Relaxed structures from a DFT study of Be on Al's site in Al (Fm-3m)

They can include metastable forms and reference structures, such as a clean host or a free molecule. Learned potentials proposed many of the starting structures, and made any amorphous part.

A periodic cell (Al215Be), relaxed in r2SCAN:
216
Lattice="0 11.9864 11.9864 11.9864 0 11.9864 11.9864 11.9864 0" pbc="T T T"
Be 0 0 0
Al 1.962 1.962 0
Al 3.987 3.987 0
Al 5.993 5.993 0
Al 8 8 0
Al 10.025 10.025 0
Al 1.962 0 1.962
Al 0 1.962 1.962
Al 3.986 1.993 1.993
Al 1.993 3.986 1.993
Al 5.991 3.994 1.997
Al 3.994 5.991 1.997
Al 7.992 5.995 1.997
Al 5.995 7.992 1.997
Al 9.994 8 1.993
Al 8 9.994 1.993
Al 11.986 10.025 1.962
Al 10.025 11.986 1.962
Al 3.987 0 3.987
Al 1.993 1.993 3.986
Al 5.991 1.997 3.994
Al 0 3.987 3.987
Al 3.994 3.994 3.994
Al 7.991 3.996 3.996
Al 1.997 5.991 3.994
Al 5.993 5.993 3.996
Al 9.989 5.995 3.994
Al 3.996 7.991 3.996
Al 7.992 7.992 3.994
Al 11.986 8 3.987
Al 5.995 9.989 3.994
Al 9.994 9.994 3.986
Al 13.979 9.994 3.986
Al 8 11.986 3.987
Al 11.986 11.986 3.996
Al 9.994 13.979 3.986
Al 5.993 0 5.993
Al 3.994 1.997 5.991
Al 7.992 1.997 5.995
Al 1.997 3.994 5.991
Al 5.993 3.996 5.993
Al 9.989 3.994 5.995
Al 0 5.993 5.993
Al 3.996 5.993 5.993
Al 7.991 5.993 5.993
Al 11.986 5.993 5.993
Al 1.997 7.992 5.995
Al 5.993 7.991 5.993
Al 9.989 7.992 5.991
Al 13.984 7.992 5.991
Al 3.994 9.989 5.995
Al 7.992 9.989 5.991
Al 11.986 9.989 5.991
Al 15.981 9.989 5.991
Al 5.993 11.986 5.993
Al 9.989 11.986 5.991
Al 13.984 11.986 5.991
Al 7.992 13.984 5.991
Al 11.986 13.984 5.991
Al 9.989 15.981 5.991
Al 8 0 8
Al 5.995 1.997 7.992
Al 9.994 1.993 8
Al 3.996 3.996 7.991
Al 7.992 3.994 7.992
Al 11.986 3.987 8
Al 1.997 5.995 7.992
Al 5.993 5.993 7.991
Al 9.989 5.991 7.992
Al 13.984 5.991 7.992
Al 0 8 8
Al 3.994 7.992 7.992
Al 7.991 7.991 7.991
Al 11.986 7.99 7.99
Al 15.982 7.991 7.991
Al 1.993 9.994 8
Al 5.991 9.989 7.992
Al 9.989 9.989 7.99
Al 13.984 9.989 7.99
Al 17.982 9.989 7.992
Al 3.987 11.986 8
Al 7.99 11.986 7.99
Al 11.986 11.986 7.989
Al 15.983 11.986 7.99
Al 5.991 13.984 7.992
Al 9.989 13.984 7.99
Al 13.984 13.984 7.99
Al 7.991 15.982 7.991
Al 11.986 15.983 7.99
Al 9.989 17.982 7.992
Al 10.025 0 10.025
Al 8 1.993 9.994
Al 11.986 1.962 10.025
Al 5.995 3.994 9.989
Al 9.994 3.986 9.994
Al 13.979 3.986 9.994
Al 3.994 5.995 9.989
Al 7.992 5.991 9.989
Al 11.986 5.991 9.989
Al 15.981 5.991 9.989
Al 1.993 8 9.994
Al 5.991 7.992 9.989
Al 9.989 7.99 9.989
Al 13.984 7.99 9.989
Al 17.982 7.992 9.989
Al 0 10.025 10.025
Al 3.986 9.994 9.994
Al 7.99 9.989 9.989
Al 11.986 9.988 9.988
Al 15.983 9.989 9.989
Al 19.987 9.994 9.994
Al 1.962 11.986 10.025
Al 5.991 11.986 9.989
Al 9.988 11.986 9.988
Al 13.985 11.986 9.988
Al 17.982 11.986 9.989
Al 3.986 13.979 9.994
Al 7.99 13.984 9.989
Al 11.986 13.985 9.988
Al 15.983 13.984 9.989
Al 5.991 15.981 9.989
Al 9.989 15.983 9.989
Al 13.984 15.983 9.989
Al 7.992 17.982 9.989
Al 11.986 17.982 9.989
Al 9.994 19.987 9.994
Al 10.025 1.962 11.986
Al 8 3.987 11.986
Al 11.986 3.996 11.986
Al 5.993 5.993 11.986
Al 9.989 5.991 11.986
Al 13.984 5.991 11.986
Al 3.987 8 11.986
Al 7.99 7.99 11.986
Al 11.986 7.989 11.986
Al 15.983 7.99 11.986
Al 1.962 10.025 11.986
Al 5.991 9.989 11.986
Al 9.988 9.988 11.986
Al 13.985 9.988 11.986
Al 17.982 9.989 11.986
Al 3.996 11.986 11.986
Al 7.989 11.986 11.986
Al 11.986 11.986 11.986
Al 15.984 11.986 11.986
Al 19.977 11.986 11.986
Al 5.991 13.984 11.986
Al 9.988 13.985 11.986
Al 13.985 13.985 11.986
Al 17.982 13.984 11.986
Al 7.99 15.983 11.986
Al 11.986 15.984 11.986
Al 15.983 15.983 11.986
Al 9.989 17.982 11.986
Al 13.984 17.982 11.986
Al 11.986 19.977 11.986
Al 9.994 3.986 13.979
Al 7.992 5.991 13.984
Al 11.986 5.991 13.984
Al 5.991 7.992 13.984
Al 9.989 7.99 13.984
Al 13.984 7.99 13.984
Al 3.986 9.994 13.979
Al 7.99 9.989 13.984
Al 11.986 9.988 13.985
Al 15.983 9.989 13.984
Al 5.991 11.986 13.984
Al 9.988 11.986 13.985
Al 13.985 11.986 13.985
Al 17.982 11.986 13.984
Al 7.99 13.984 13.984
Al 11.986 13.985 13.985
Al 15.983 13.984 13.984
Al 19.987 13.979 13.979
Al 9.989 15.983 13.984
Al 13.984 15.983 13.984
Al 17.982 15.981 13.984
Al 11.986 17.982 13.984
Al 15.981 17.982 13.984
Al 13.979 19.987 13.979
Al 9.989 5.991 15.981
Al 7.991 7.991 15.982
Al 11.986 7.99 15.983
Al 5.991 9.989 15.981
Al 9.989 9.989 15.983
Al 13.984 9.989 15.983
Al 7.99 11.986 15.983
Al 11.986 11.986 15.984
Al 15.983 11.986 15.983
Al 9.989 13.984 15.983
Al 13.984 13.984 15.983
Al 17.982 13.984 15.981
Al 11.986 15.983 15.983
Al 15.982 15.982 15.982
Al 19.979 15.98 15.98
Al 13.984 17.982 15.981
Al 17.98 17.98 15.982
Al 15.98 19.979 15.98
Al 9.989 7.992 17.982
Al 7.992 9.989 17.982
Al 11.986 9.989 17.982
Al 9.989 11.986 17.982
Al 13.984 11.986 17.982
Al 11.986 13.984 17.982
Al 15.981 13.984 17.982
Al 13.984 15.981 17.982
Al 17.98 15.982 17.98
Al 15.982 17.98 17.98
Al 19.977 17.98 17.98
Al 17.98 19.977 17.98
Al 9.994 9.994 19.987
Al 11.986 11.986 19.977
Al 13.979 13.979 19.987
Al 15.98 15.98 19.979
Al 17.98 17.98 19.977
Al 19.979 19.979 19.979
